Relaxed crystal structures

TiRuO4 (P21/c), relaxed in r2SCAN+U:
{"group": "P2_1/c", "cell": {"a": 5.976, "b": 4.602, "c": 5.471, "beta": 122.73}, "sites": [["Ru", "2a", 0, 0, 0], ["Ti", "2b", 0.5, 0, 0], ["O", "4e", 0.152, 0.3002, 0.2974], ["O", "4e", 0.6455, 0.2994, 0.3036]]}

CoTiO4 (I41md), relaxed in r2SCAN+U:
{"group": "I4_1md", "cell": {"a": 6.27, "c": 5.852}, "sites": [["Co", "4a", 0, 0, 0], ["Ti", "4a", 0, 0, 0.494], ["O", "8b", 0, 0.2986, -0.0005], ["O", "8b", 0, 0.3072, 0.4872]]}

TiTcO4 (P21/c), relaxed in r2SCAN+U:
{"group": "P2_1/c", "cell": {"a": 6.039, "b": 4.637, "c": 5.515, "beta": 123.17}, "sites": [["Tc", "2a", 0, 0, 0], ["Ti", "2b", 0.5, 0, 0], ["O", "4e", 0.1552, 0.3086, 0.3009], ["O", "4e", 0.6468, 0.3029, 0.3052]]}
